Relaxed point defects in Au6Si3Sn7P12 (R3)

Each is one defect in a periodic cell, named by the atoms that it adds and removes. Nearby atoms may have rearranged, and its site needn't be the most stable one. Unless it was free, the lattice is the bulk crystal's, which may come from another functional.

One interstitial P atom (Au12P25Si6Sn14, charge -3), relaxed in r2SCAN+rVV10:
57
Lattice="-7.4661 -4.3105 6.0745 0 8.6211 6.0745 -7.4661 4.3105 -6.0745" pbc="T T T"
P -9.495 3.908 -2.787
P -5.853 3.142 -2.465
P -7.136 6.523 -2.124
Sn -3.88 4.429 -1.591
Sn -9.025 1.617 -1.534
Sn -7.605 4.252 -0.795
P -11.193 4.358 0.603
P -5.63 1.227 0.698
P -5.497 7.452 0.693
P -4.029 4.246 0.91
P -9.228 7.337 0.934
Au -8.861 11.546 0.851
P -9.328 1.407 0.977
Sn -3.012 1.761 1.236
Sn -11.907 1.888 1.231
Au -6.121 11.507 1.172
Sn -7.401 9.078 1.369
Sn -9.32 -1.005 1.533
Si -5.565 -0.893 1.465
Au -14.815 2.255 1.625
Au -8.922 5.064 1.782
Au -6.094 5.112 1.872
Au -7.459 2.544 2.053
P -5.613 -0.955 3.698
P -4.008 2.348 3.685
P -11.048 2.481 3.675
P -12.811 5.503 3.674
P -3.92 8.594 3.66
P -7.385 8.412 3.848
P -1.943 5.676 3.944
P -10.954 8.682 3.945
P -9.232 -1.124 4.026
Sn -4.564 6.066 4.243
Sn -7.449 0.771 4.254
Au -8.971 3.563 4.325
Au -7.371 5.997 4.297
Sn -10.323 6.143 4.253
Si -3.831 0.226 4.373
Au -6.099 3.334 4.397
Sn -1.851 3.269 4.542
Si -5.684 9.699 4.503
Si -12.842 3.426 4.568
Au -14.735 6.384 4.635
Au -1.964 9.354 4.684
Au -12.997 9.114 4.888
P -7.516 -3.748 6.096
P -11.362 6.47 6.699
P -3.738 6.736 6.67
P -7.325 0.133 6.765
P -5.806 3.254 6.819
P -9.284 3.622 6.79
P -7.258 6.348 6.877
Si -5.51 1.171 7.51
Sn -9.432 1.253 7.544
Si -11.258 4.388 7.494
Sn -3.761 4.421 7.577
Sn -7.466 4.322 8.657

Au in place of one Sn atom (Au13P24Si6Sn13, charge -1), loosely relaxed in r2SCAN+rVV10:
56
Lattice="-7.4661 -4.3105 6.0745 0 8.6211 6.0745 -7.4661 4.3105 -6.0745" pbc="T T T"
P -5.804 3.11 -2.351
P -9.314 3.514 -2.373
P -7.232 6.316 -2.34
Sn -9.261 1.137 -1.538
Sn -3.79 4.342 -1.515
Sn -9.286 7.509 -1.492
Au -7.475 11.181 -1.102
Sn -7.466 4.286 -0.651
P -5.604 1.132 0.739
P -11.195 4.232 0.725
P -5.563 7.5 0.681
P -9.274 1.326 0.95
P -3.905 4.145 0.975
P -9.116 7.48 0.96
Au -1.599 -0.775 1.216
Au -14.815 1.719 1.234
Sn -11.884 1.724 1.223
Au -7.297 9.135 1.243
Sn -3.065 1.662 1.262
Au -6.272 11.799 1.292
Si -5.542 -1.024 1.472
Si -13.041 5.316 1.486
Si -3.807 8.655 1.464
Au -9.019 5.194 1.762
Au -5.976 5.244 1.794
Au -7.465 2.709 1.889
P -5.595 -1.077 3.745
P -3.952 2.147 3.733
P -11.092 2.384 3.66
P -7.292 8.506 3.681
P -13.112 5.406 3.757
P -3.732 8.593 3.756
P -9.153 -1.184 3.976
P -1.837 5.628 3.984
P -11.386 8.517 3.993
Au -9.009 3.699 4.242
Sn -4.419 6.092 4.249
Sn -7.406 0.721 4.259
Au -6.155 3.338 4.292
Sn -10.622 6.034 4.315
Au -7.303 6.095 4.307
Si -3.778 0.046 4.52
Si -12.972 3.264 4.517
Si -5.598 9.634 4.55
Au -1.528 9.46 4.844
Au -5.993 -3.414 4.864
P -7.322 -0.138 6.73
P -3.675 6.66 6.711
P -5.821 3.099 6.755
P -9.305 3.56 6.754
P -7.233 6.278 6.814
P -11.476 6.463 6.791
Sn -9.312 1.167 7.573
Sn -3.774 4.294 7.571
Sn -9.305 7.498 7.557
Sn -7.462 4.25 8.528

Au in place of one Sn atom (Au13P24Si6Sn13, charge -3), loosely relaxed in r2SCAN+rVV10:
56
Lattice="-7.4661 -4.3105 6.0745 0 8.6211 6.0745 -7.4661 4.3105 -6.0745" pbc="T T T"
P -5.813 3.096 -2.377
P -9.348 3.512 -2.349
P -7.311 6.367 -2.3
Sn -3.785 4.325 -1.555
Au -9.278 7.509 -1.55
Sn -9.315 1.141 -1.513
Au -1.55 0.893 -1.118
Sn -7.473 4.342 -0.717
P -5.647 1.098 0.708
P -11.186 4.262 0.716
P -5.591 7.533 0.694
P -3.884 4.201 0.933
P -9.192 7.394 0.878
P -9.233 1.333 0.972
Au -6.293 11.823 1.248
Au -1.65 -0.598 1.27
Au -14.746 1.694 1.309
Sn -11.852 1.761 1.263
Sn -7.484 9.228 1.266
Sn -3.193 1.726 1.355
Si -13.048 5.311 1.482
Au -7.395 2.786 1.713
Au -8.928 5.216 1.845
Au -5.921 5.26 1.807
P -5.614 -1.124 3.739
P -11.07 2.395 3.722
P -13.116 5.402 3.748
P -3.913 2.168 3.793
P -7.308 8.437 3.751
P -3.725 8.606 3.761
P -9.164 -1.232 3.965
P -1.783 5.541 3.982
P -11.42 8.492 4.041
Au -6.095 3.245 4.201
Au -8.91 3.601 4.21
Sn -7.426 0.704 4.282
Sn -10.602 5.994 4.277
Au -7.137 5.984 4.289
Sn -4.271 6.082 4.265
Si -3.825 0.075 4.507
Si -13.018 3.243 4.477
Si -5.578 9.635 4.517
Au -6.037 -3.424 4.892
Au -0.122 6.978 4.956
P -7.311 -0.182 6.748
P -5.814 3.097 6.744
P -9.333 3.555 6.721
P -7.232 6.273 6.774
P -11.466 6.47 6.767
P -3.647 6.664 6.757
Sn -9.292 7.5 7.55
Si -5.551 7.573 7.538
Sn -9.27 1.173 7.609
Sn -3.764 4.281 7.61
Si -11.263 4.371 7.552
Sn -7.487 4.242 8.503

Au in place of one Si atom (Au13P24Si5Sn14, charge -3), relaxed in r2SCAN+rVV10:
56
Lattice="-7.4661 -4.3105 6.0745 0 8.6211 6.0745 -7.4661 4.3105 -6.0745" pbc="T T T"
P -5.802 3.091 -2.371
P -9.391 3.489 -2.42
P -7.247 6.3 -2.364
Sn -9.273 7.463 -1.564
Sn -9.348 1.16 -1.527
Sn -3.778 4.352 -1.546
Au -13.367 0.943 -1.165
Au -1.477 0.871 -1.165
Sn -7.543 4.291 -0.772
P -11.232 4.3 0.722
P -5.614 1.121 0.758
P -9.264 1.356 0.937
P -3.916 4.153 0.95
P -9.164 7.404 0.944
P -5.582 7.507 0.918
Au -6.108 11.867 1.208
Au -14.769 1.683 1.256
Sn -3.063 1.665 1.254
Sn -11.82 1.791 1.31
Sn -7.373 9.261 1.338
Si -5.563 -1.028 1.495
Au -7.339 2.782 1.605
Si -3.811 8.627 1.592
Au -8.965 5.154 1.831
Au -5.92 5.274 1.887
P -3.983 2.125 3.714
P -11.014 2.351 3.707
P -13.178 5.616 3.656
P -5.631 -1.108 3.765
P -7.357 8.468 3.809
P -3.7 8.601 3.867
P -9.164 -1.241 3.958
P -1.818 5.614 4.005
P -11.363 8.433 4.033
Au -6.101 3.351 4.136
Au -8.904 3.508 4.185
Sn -7.472 0.726 4.263
Sn -10.694 5.867 4.252
Au -7.404 6.013 4.278
Sn -4.396 6.076 4.326
Si -3.828 0.033 4.515
Au -13.016 3.423 4.604
Si -5.597 9.637 4.567
P -5.822 3.169 6.625
P -7.331 -0.146 6.735
P -9.357 3.52 6.75
P -7.262 6.323 6.774
P -11.43 6.385 6.752
P -3.663 6.669 6.793
Au -1.453 7.8 7.218
Si -5.629 1.104 7.524
Sn -9.328 7.528 7.546
Sn -9.318 1.149 7.591
Sn -3.807 4.294 7.616
Sn -7.461 4.272 8.442
Au -7.426 2.731 10.904

Au in place of one P atom (Au13P23Si6Sn14, charge +2), loosely relaxed in r2SCAN+rVV10:
56
Lattice="-7.4661 -4.3105 6.0745 0 8.6211 6.0745 -7.4661 4.3105 -6.0745" pbc="T T T"
P -5.816 3.111 -2.377
P -9.365 3.54 -2.385
P -7.223 6.305 -2.375
Sn -3.787 4.311 -1.551
Sn -9.284 7.513 -1.547
Sn -9.382 1.193 -1.445
Au -7.543 11.223 -1.045
Sn -7.486 4.281 -0.68
P -5.626 1.089 0.677
P -11.195 4.304 0.723
P -5.575 7.556 0.661
P -3.912 4.221 0.941
P -9.179 7.378 0.945
Sn -11.976 1.797 1.063
Au -9.214 1.462 1.203
Au -14.757 1.705 1.227
Sn -7.442 9.27 1.219
Au -1.646 -0.562 1.261
Sn -3.166 1.746 1.263
Au -6.287 11.818 1.314
Si -13.033 5.358 1.507
Au -8.93 5.045 1.768
Au -5.926 5.38 1.773
Au -6.949 2.768 1.896
P -11.08 2.325 3.58
P -5.626 -1.087 3.731
P -3.979 2.163 3.741
P -7.376 8.478 3.729
P -13.076 5.443 3.767
P -3.727 8.558 3.765
P -9.171 -1.263 4.023
P -1.829 5.64 3.973
Au -8.848 3.305 4.108
P -11.417 8.443 4.061
Sn -7.445 0.685 4.249
Au -7.314 6.005 4.247
Sn -10.531 5.956 4.326
Sn -4.402 6.062 4.296
Si -12.975 3.3 4.438
Au -6.047 3.339 4.431
Si -3.817 0.066 4.513
Si -5.593 9.632 4.481
Au -1.522 9.444 4.877
P -7.283 -0.126 6.733
P -9.312 3.534 6.684
P -7.283 6.294 6.749
P -5.814 3.142 6.833
P -11.455 6.465 6.78
P -3.663 6.689 6.751
Si -11.235 4.368 7.548
Si -5.578 7.569 7.529
Sn -9.275 1.178 7.562
Sn -9.298 7.481 7.61
Sn -3.782 4.341 7.654
Sn -7.49 4.286 8.483
Au -6.045 5.185 10.867

Au in place of one P atom (Au13P23Si6Sn14, charge -2), loosely relaxed in r2SCAN+rVV10:
56
Lattice="-7.4661 -4.3105 6.0745 0 8.6211 6.0745 -7.4661 4.3105 -6.0745" pbc="T T T"
P -5.819 3.129 -2.383
P -9.303 3.56 -2.407
P -7.232 6.287 -2.355
Sn -9.267 7.532 -1.551
Sn -9.284 1.234 -1.454
Sn -3.837 4.394 -1.523
Sn -7.461 4.282 -0.566
P -5.605 1.148 0.72
P -11.052 4.329 0.737
P -5.587 7.514 0.701
P -9.156 7.384 0.949
Au -0.128 1.275 0.978
P -9.376 1.407 1.01
P -4.009 4.214 0.961
Au -8.951 11.795 1.078
Sn -3.037 1.743 1.218
Sn -12.182 1.906 1.184
Au -6.151 11.714 1.211
Sn -7.425 9.247 1.298
Sn -9.312 -1.006 1.55
Si -5.543 -0.97 1.471
Si -12.898 5.378 1.475
Au -8.915 5.147 1.874
Au -6.01 5.175 1.928
Au -7.515 2.491 2.128
P -11.185 2.439 3.629
P -5.579 -1.008 3.733
P -3.937 2.18 3.696
P -3.76 8.564 3.733
P -13.013 5.502 3.775
P -7.325 8.499 3.772
P -9.188 -1.148 4.024
P -1.82 5.652 3.963
P -11.351 8.547 4.038
Au -6.082 3.431 4.32
Au -9.065 3.662 4.307
Au -7.347 6.078 4.319
Sn -4.397 6.057 4.259
Sn -10.525 6.064 4.353
Si -3.739 0.091 4.526
Sn -7.399 0.747 4.495
Si -13.032 3.333 4.498
Si -5.576 9.675 4.537
P -5.732 3.154 6.745
P -9.354 3.466 6.733
P -3.707 6.688 6.713
P -7.269 6.379 6.809
P -11.4 6.467 6.801
Au -7.09 -0.47 7.033
Sn -9.265 1.018 7.503
Si -11.247 4.351 7.534
Sn -3.75 4.356 7.626
Sn -7.482 4.278 8.359
Au -9.034 5.067 10.684
Au -6.03 5.308 10.721
Au -7.339 2.717 10.773

Au in place of one P atom (Au13P23Si6Sn14, charge -4), loosely relaxed in r2SCAN+rVV10:
56
Lattice="-7.4661 -4.3105 6.0745 0 8.6211 6.0745 -7.4661 4.3105 -6.0745" pbc="T T T"
P -5.839 3.108 -2.536
P -9.343 3.488 -2.385
P -7.257 6.232 -2.42
Sn -3.84 4.281 -1.565
Sn -9.307 7.41 -1.594
Sn -9.258 1.093 -1.5
Au -1.664 0.968 -1.108
Sn -7.435 4.212 -0.642
P -5.654 7.518 0.619
Au -6.092 1.098 0.66
P -11.169 4.177 0.727
P -8.487 1.372 0.886
P -3.946 4.143 0.941
P -9.28 7.363 0.901
Sn -7.518 9.281 1.122
Au -6.256 11.853 1.14
Sn -11.675 1.588 1.245
Sn -3.52 1.615 1.18
Au -14.464 1.67 1.233
Au -1.656 -0.392 1.273
Si -3.854 8.609 1.438
Si -5.625 -1.065 1.535
Si -13.056 5.21 1.464
Au -5.941 5.373 1.736
Au -9.086 5.245 1.98
Au -7.312 3.007 2.269
P -7.318 8.428 3.546
P -3.999 2.066 3.727
P -11.096 2.337 3.708
P -13.167 5.332 3.707
P -3.794 8.577 3.69
P -5.637 -1.203 3.805
P -9.203 -1.189 3.878
P -1.847 5.557 3.925
P -11.429 8.505 4.035
Sn -7.416 0.68 4.253
Sn -10.72 5.997 4.286
Au -7.208 6.053 4.324
Sn -4.383 6.095 4.314
Si -13.023 3.201 4.421
Au -9.007 3.749 4.367
Si -5.653 9.651 4.404
Si -3.818 -0.043 4.535
Au -5.892 3.45 4.566
Au -0.185 7.035 4.913
P -7.317 -0.268 6.727
P -9.373 3.512 6.746
P -11.511 6.383 6.757
P -3.678 6.69 6.798
P -5.878 3.044 6.915
P -7.275 6.216 6.863
Sn -9.362 7.651 7.43
Sn -9.302 1.102 7.492
Sn -3.858 4.332 7.62
Sn -7.614 4.25 8.535
Au -6.084 5.15 10.863

Au in place of one P atom (Au13P23Si6Sn14, charge +1, atomic moments summing to 0.6 μB), loosely relaxed in r2SCAN+rVV10:
56
Lattice="-7.4661 -4.3105 6.0745 0 8.6211 6.0745 -7.4661 4.3105 -6.0745" pbc="T T T"
P -5.822 3.104 -2.365
P -9.371 3.588 -2.437
P -7.223 6.296 -2.364
Sn -9.291 7.505 -1.552
Sn -9.353 1.256 -1.467
Sn -3.793 4.308 -1.541
Au -7.513 11.228 -1.061
Sn -7.516 4.26 -0.675
P -5.628 1.081 0.682
P -11.2 4.295 0.708
P -5.586 7.563 0.669
P -3.935 4.231 0.947
P -9.182 7.376 0.941
Sn -11.941 1.782 1.083
Au -1.628 -0.584 1.22
Au -9.185 1.471 1.165
Au -14.711 1.671 1.233
Sn -7.453 9.281 1.23
Sn -3.163 1.753 1.267
Au -6.249 11.817 1.309
Si -13.035 5.346 1.504
Sn -9.302 -1.106 1.583
Au -8.938 5.062 1.769
Au -5.947 5.397 1.781
Au -6.944 2.787 1.878
P -11.099 2.327 3.592
P -5.625 -1.088 3.731
P -4.004 2.182 3.737
P -7.37 8.477 3.72
P -13.069 5.444 3.766
P -3.727 8.554 3.767
P -1.816 5.631 3.973
P -9.177 -1.28 4.068
Au -8.878 3.303 4.078
P -11.385 8.468 4.056
Sn -7.46 0.673 4.271
Sn -10.525 5.974 4.334
Au -7.326 6.019 4.267
Sn -4.398 6.058 4.292
Au -6.09 3.349 4.425
Si -3.823 0.08 4.496
Si -12.987 3.303 4.452
Si -5.595 9.624 4.488
Au -1.499 9.42 4.86
P -9.321 3.52 6.669
P -3.667 6.686 6.747
P -7.284 -0.155 6.75
P -5.818 3.13 6.824
P -7.296 6.289 6.772
P -11.435 6.457 6.799
Si -11.235 4.359 7.55
Si -5.583 7.562 7.53
Sn -9.282 1.164 7.561
Sn -3.788 4.337 7.648
Sn -7.494 4.269 8.477
Au -6.018 5.183 10.877

Au in place of one P atom (Au13P23Si6Sn14, charge -1, atomic moments summing to 0.6 μB), loosely relaxed in r2SCAN+rVV10:
56
Lattice="-7.4661 -4.3105 6.0745 0 8.6211 6.0745 -7.4661 4.3105 -6.0745" pbc="T T T"
Au -7.552 5.594 -5.012
P -5.817 3.128 -2.39
P -9.303 3.568 -2.42
P -7.235 6.332 -2.421
Sn -9.282 7.537 -1.567
Sn -9.294 1.232 -1.492
Sn -3.83 4.374 -1.514
Sn -7.46 4.308 -0.6
P -5.64 1.136 0.723
P -11.018 4.341 0.727
P -5.594 7.524 0.688
P -9.162 7.391 0.933
P -9.341 1.371 0.983
P -4.067 4.193 0.961
Au -8.949 11.785 1.083
Sn -3.097 1.735 1.226
Sn -12.005 1.905 1.198
Au -6.15 11.691 1.2
Sn -7.434 9.245 1.278
Si -5.561 -0.983 1.488
Si -12.864 5.374 1.471
Sn -9.303 -1.043 1.565
Au -8.912 5.158 1.873
Au -6.026 5.201 1.937
Au -7.504 2.534 2.064
P -3.961 2.181 3.704
P -11.139 2.426 3.659
P -7.326 8.505 3.75
P -3.747 8.583 3.739
P -5.582 -1.03 3.758
P -12.994 5.502 3.764
P -9.172 -1.159 4.044
P -1.848 5.658 3.952
P -11.357 8.541 4.017
Au -6.107 3.421 4.314
Au -9.041 3.662 4.305
Sn -10.513 6.068 4.347
Au -7.362 6.094 4.319
Sn -4.42 6.087 4.256
Si -3.742 0.09 4.514
Sn -7.39 0.756 4.484
Si -13.015 3.334 4.475
Si -5.58 9.677 4.532
Au -6.004 -3.34 4.741
P -5.754 3.144 6.742
P -9.349 3.458 6.74
P -3.718 6.702 6.71
P -7.27 6.352 6.814
P -11.392 6.464 6.793
Au -7.136 -0.392 7.049
Sn -9.351 1.01 7.504
Si -11.246 4.348 7.535
Sn -3.768 4.359 7.602
Sn -7.49 4.263 8.395
Au -7.351 2.667 10.78
Au -9.014 5.081 10.774

Sn in place of one Au atom (Au11P24Si6Sn15, charge +1), relaxed in r2SCAN+rVV10:
56
Lattice="-7.4661 -4.3105 6.0745 0 8.6211 6.0745 -7.4661 4.3105 -6.0745" pbc="T T T"
P -5.861 3.139 -2.353
P -9.293 3.591 -2.384
P -7.176 6.241 -2.159
Sn -9.297 1.223 -1.532
Sn -3.833 4.357 -1.529
Sn -9.262 7.489 -1.548
Sn -7.48 4.239 -0.503
P -5.621 1.131 0.738
P -11.165 4.339 0.744
P -5.573 7.501 0.754
P -9.194 7.362 0.945
Sn -14.871 1.441 1.028
P -9.267 1.359 0.962
P -3.936 4.17 0.954
Sn -3.103 1.695 1.238
Au -6.191 11.664 1.232
Sn -11.801 1.877 1.302
Sn -7.454 9.203 1.303
Sn -9.326 -1.075 1.529
Si -5.562 -1.007 1.487
Si -13.036 5.386 1.497
Si -3.797 8.673 1.504
Au -8.956 5.171 1.923
Au -5.928 5.21 1.92
Au -7.439 2.651 1.97
P -3.947 2.158 3.716
P -5.614 -1.029 3.766
P -11.092 2.433 3.763
P -13.089 5.453 3.774
P -7.328 8.465 3.774
P -3.759 8.577 3.777
P -9.172 -1.164 4.02
P -1.777 5.622 3.999
P -11.346 8.511 4.036
Sn -7.435 0.787 4.226
Au -6.06 3.401 4.306
Au -8.964 3.639 4.314
Sn -10.567 6.015 4.296
Au -7.306 6.058 4.315
Sn -4.375 6.058 4.281
Si -3.767 0.07 4.533
Si -5.595 9.663 4.531
Si -12.994 3.312 4.576
P -7.31 -0.008 6.696
P -5.785 3.143 6.731
P -9.363 3.512 6.739
P -3.702 6.655 6.749
P -7.268 6.346 6.798
P -11.433 6.453 6.777
Au -1.514 7.568 7.13
Sn -9.336 1.151 7.593
Sn -3.79 4.318 7.623
Sn -7.49 4.266 8.363
Au -6.019 5.269 10.649
Au -8.994 5.083 10.719
Au -7.345 2.715 10.781

Sn in place of one Au atom (Au11P24Si6Sn15, charge +3), relaxed in r2SCAN+rVV10:
56
Lattice="-7.4661 -4.3105 6.0745 0 8.6211 6.0745 -7.4661 4.3105 -6.0745" pbc="T T T"
P -5.791 3.125 -2.403
P -9.345 3.511 -2.407
P -7.256 6.361 -2.354
Sn -9.282 1.17 -1.498
Sn -3.788 4.328 -1.505
Au -13.443 0.858 -1.203
Sn -7.485 4.323 -0.797
P -5.545 1.07 0.72
P -11.172 4.26 0.749
P -5.613 7.623 0.707
P -9.159 7.474 0.935
P -9.324 1.293 1.007
P -3.942 4.159 0.979
Au -1.497 -0.806 1.176
Au -14.806 1.696 1.228
Au -6.129 11.943 1.192
Sn -3.061 1.661 1.285
Sn -11.893 1.756 1.295
Sn -7.438 9.386 1.253
Si -5.536 -1.061 1.493
Si -13.04 5.31 1.509
Au -5.974 5.335 1.629
Au -8.97 5.192 1.749
Sn -7.357 2.842 1.913
P -3.992 2.118 3.74
P -11.094 2.391 3.737
P -7.307 8.492 3.711
P -5.563 -1.183 3.774
P -13.081 5.443 3.77
P -3.72 8.576 3.766
P -9.206 -1.312 4.028
P -1.86 5.669 3.975
P -11.363 8.507 4.004
Au -7.326 6.044 4.239
Sn -7.428 0.487 4.334
Au -9.068 3.731 4.272
Sn -10.59 6.055 4.306
Sn -4.449 6.102 4.257
Au -6.252 3.027 4.416
Si -3.791 0.023 4.536
Sn -1.868 3.243 4.53
Si -12.999 3.311 4.512
Si -5.566 9.658 4.515
Au -14.86 6.907 4.802
Au -1.48 9.355 4.813
P -9.336 3.523 6.722
P -3.661 6.699 6.704
P -7.327 -0.187 6.811
P -5.803 3.092 6.796
P -7.231 6.291 6.76
P -11.415 6.48 6.771
Sn -9.333 1.161 7.574
Si -11.245 4.385 7.561
Sn -3.787 4.364 7.584
Sn -9.273 7.476 7.614
Sn -7.497 4.261 8.449

Sn in place of one Au atom (Au11P24Si6Sn15, charge -1), loosely relaxed in r2SCAN+rVV10:
56
Lattice="-7.4661 -4.3105 6.0745 0 8.6211 6.0745 -7.4661 4.3105 -6.0745" pbc="T T T"
P -9.389 3.538 -2.469
P -7.227 6.342 -2.434
P -5.868 3.114 -2.295
Sn -3.827 4.299 -1.476
Sn -9.204 1.225 -1.445
Sn -7.628 4.43 -0.72
P -5.606 7.712 0.648
P -5.6 1.027 0.726
P -11.195 4.25 0.684
P -9.207 7.519 0.868
P -3.994 4.161 1.008
P -9.101 1.307 1.057
Au -14.671 1.617 1.191
Sn -3.062 1.63 1.217
Sn -11.752 1.721 1.278
Sn -7.47 9.412 1.294
Au -6.056 11.921 1.296
Si -13.068 5.243 1.462
Au -5.949 5.551 1.677
Sn -7.268 3.172 1.976
Au -9.048 5.458 2.026
P -5.611 -1.186 3.723
P -4.02 2.127 3.707
P -13.104 5.414 3.714
P -7.311 8.451 3.734
P -11.08 2.372 3.755
P -3.726 8.552 3.759
P -1.805 5.64 3.914
P -9.259 -1.363 3.977
P -11.31 8.536 4.02
Sn -4.418 6.032 4.229
Sn -7.502 0.499 4.277
Au -9.065 3.723 4.255
Sn -10.65 6.046 4.303
Au -7.286 5.998 4.299
Si -3.85 0.015 4.488
Au -6.248 3.04 4.493
Sn -1.859 3.204 4.459
Si -12.992 3.307 4.462
Si -5.583 9.623 4.538
Au -13.405 9.467 4.844
Au -14.821 6.879 4.905
Au -1.449 9.34 4.862
P -9.354 3.506 6.707
P -3.649 6.663 6.692
P -7.346 -0.253 6.752
P -7.22 6.248 6.778
P -11.432 6.441 6.77
P -5.838 3.045 6.856
Au -1.474 7.741 7.21
Sn -9.336 1.122 7.511
Si -5.526 7.534 7.524
Si -11.243 4.377 7.554
Sn -3.828 4.351 7.59
Sn -9.288 7.486 7.551
Sn -7.545 4.232 8.478

Sn in place of one Au atom (Au11P24Si6Sn15, charge -3), relaxed in r2SCAN+rVV10:
56
Lattice="-7.4661 -4.3105 6.0745 0 8.6211 6.0745 -7.4661 4.3105 -6.0745" pbc="T T T"
P -5.794 3.097 -2.351
P -9.259 3.392 -2.387
P -7.208 6.231 -2.426
Sn -9.256 7.457 -1.643
Sn -3.722 4.26 -1.533
Sn -9.212 1.152 -1.217
Sn -7.481 4.303 -0.616
P -5.581 7.696 0.562
P -5.599 1.07 0.692
P -11.191 4.283 0.672
P -3.801 4.019 0.923
P -9.266 7.476 0.857
Sn -2.967 1.525 1.033
Au -14.514 1.627 1.232
P -8.49 1.763 1.177
Sn -7.499 9.351 1.235
Au -6.269 11.856 1.239
Sn -9.326 -0.799 1.314
Sn -11.477 1.719 1.258
Au -5.895 5.57 1.421
Si -13.072 5.23 1.466
Si -3.792 8.685 1.493
Au -9.358 5.42 2.044
Sn -7.258 3.623 2.574
P -3.764 1.922 3.54
P -5.54 -1.214 3.684
P -13.241 5.369 3.705
P -3.775 8.413 3.734
P -7.335 8.553 3.711
P -9.156 -1.275 3.819
P -11.064 2.358 3.753
P -2.013 5.572 3.886
Sn -4.745 5.821 4.074
P -11.415 8.636 4.074
Sn -7.339 0.55 4.259
Si -13.011 3.257 4.398
Au -9.277 3.898 4.398
Sn -10.868 6.165 4.409
Au -7.749 6.276 4.369
Si -3.724 -0.094 4.464
Si -5.536 9.605 4.506
Au -5.621 2.956 4.593
Au -1.526 9.389 4.769
Au -0.151 6.801 4.926
P -3.773 6.591 6.543
P -7.292 -0.295 6.728
P -9.341 3.498 6.767
P -7.317 6.324 6.821
P -5.851 3.035 6.905
P -11.508 6.452 6.888
Au -1.682 7.634 7.303
Sn -9.266 1.075 7.494
Si -5.556 7.547 7.483
Sn -3.853 4.372 7.647
Sn -7.543 4.321 8.489
Au -6.103 5.03 10.954

Sn in place of one Au atom (Au11P24Si6Sn15, charge +2, atomic moments summing to 0.6 μB), relaxed in r2SCAN+rVV10:
56
Lattice="-7.4661 -4.3105 6.0745 0 8.6211 6.0745 -7.4661 4.3105 -6.0745" pbc="T T T"
P -5.845 3.134 -2.357
P -9.308 3.583 -2.387
P -7.197 6.275 -2.219
Sn -9.279 7.509 -1.553
Sn -9.298 1.215 -1.532
Sn -3.829 4.356 -1.519
Sn -7.488 4.248 -0.557
P -5.632 1.13 0.738
P -11.157 4.35 0.749
P -5.576 7.496 0.74
P -9.18 7.38 0.938
P -9.254 1.348 0.961
Sn -14.846 1.423 1
P -3.948 4.18 0.962
Au -6.187 11.672 1.237
Sn -3.137 1.709 1.263
Sn -11.771 1.886 1.307
Sn -7.433 9.21 1.297
Sn -9.322 -1.083 1.533
Si -5.556 -1.007 1.487
Si -13.037 5.37 1.512
Si -3.796 8.669 1.504
Au -8.953 5.173 1.894
Au -5.955 5.21 1.901
Au -7.439 2.645 1.972
P -3.962 2.165 3.73
P -5.609 -1.025 3.764
P -11.084 2.425 3.762
P -13.08 5.452 3.779
P -7.326 8.469 3.766
P -3.756 8.558 3.781
P -9.173 -1.157 4.021
P -1.794 5.637 4.005
P -11.345 8.49 4.041
Sn -7.426 0.781 4.265
Au -6.079 3.394 4.321
Au -8.97 3.635 4.306
Sn -10.554 6.003 4.314
Sn -4.394 6.045 4.287
Au -7.317 6.061 4.311
Si -3.768 0.076 4.539
Si -5.587 9.661 4.535
Si -12.99 3.311 4.551
P -7.316 -0.043 6.726
P -9.35 3.509 6.747
P -3.698 6.658 6.747
P -5.788 3.133 6.752
P -7.264 6.342 6.795
P -11.43 6.45 6.782
Au -1.51 7.585 7.152
Sn -9.342 1.148 7.602
Sn -3.784 4.322 7.627
Sn -7.485 4.279 8.372
Au -5.993 5.278 10.633
Au -9.017 5.096 10.705
Au -7.342 2.711 10.784

Sn in place of one P atom (Au12P23Si6Sn15, charge -1), relaxed in r2SCAN+rVV10:
56
Lattice="-7.4661 -4.3105 6.0745 0 8.6211 6.0745 -7.4661 4.3105 -6.0745" pbc="T T T"
P -5.845 3.145 -2.514
P -9.346 3.503 -2.395
P -7.26 6.258 -2.341
Sn -9.304 7.457 -1.552
Sn -9.306 1.144 -1.528
Sn -3.838 4.297 -1.535
Sn -7.48 4.226 -0.632
P -11.22 4.229 0.735
P -5.622 7.51 0.676
Sn -5.774 1.305 0.808
P -9.191 7.372 0.925
P -9.277 1.334 0.963
P -3.941 4.121 0.958
Au -6.157 11.974 1.135
Au -1.531 -0.814 1.153
Au -0.009 1.746 1.236
Sn -7.473 9.304 1.167
Sn -11.918 1.717 1.253
Sn -2.991 1.675 1.257
Au -9.022 5.168 1.851
Au -5.96 5.266 1.857
Au -7.579 2.728 2.187
P -7.355 8.461 3.621
P -3.944 2.1 3.714
P -11.135 2.358 3.695
P -13.142 5.392 3.744
P -3.754 8.568 3.697
P -5.63 -1.184 3.834
P -1.852 5.582 3.947
P -9.195 -1.238 3.981
P -11.406 8.485 3.995
Sn -7.44 0.667 4.281
Au -5.924 3.527 4.309
Au -9.044 3.722 4.32
Sn -10.642 6.005 4.28
Au -7.285 6.084 4.305
Sn -4.402 6.088 4.304
Si -5.619 9.669 4.354
Si -3.813 0 4.529
Si -13.036 3.241 4.476
Au -1.522 9.415 4.8
Au -6.026 -3.448 4.878
Au -0.009 6.91 4.861
P -5.836 3.085 6.735
P -9.339 3.515 6.705
P -7.362 -0.162 6.756
P -7.269 6.234 6.823
P -11.443 6.444 6.757
P -3.693 6.654 6.768
Si -5.613 0.991 7.549
Sn -9.365 1.153 7.528
Si -11.271 4.328 7.509
Sn -3.814 4.286 7.579
Sn -9.302 7.507 7.57
Si -5.593 7.499 7.641
Sn -7.524 4.199 8.467
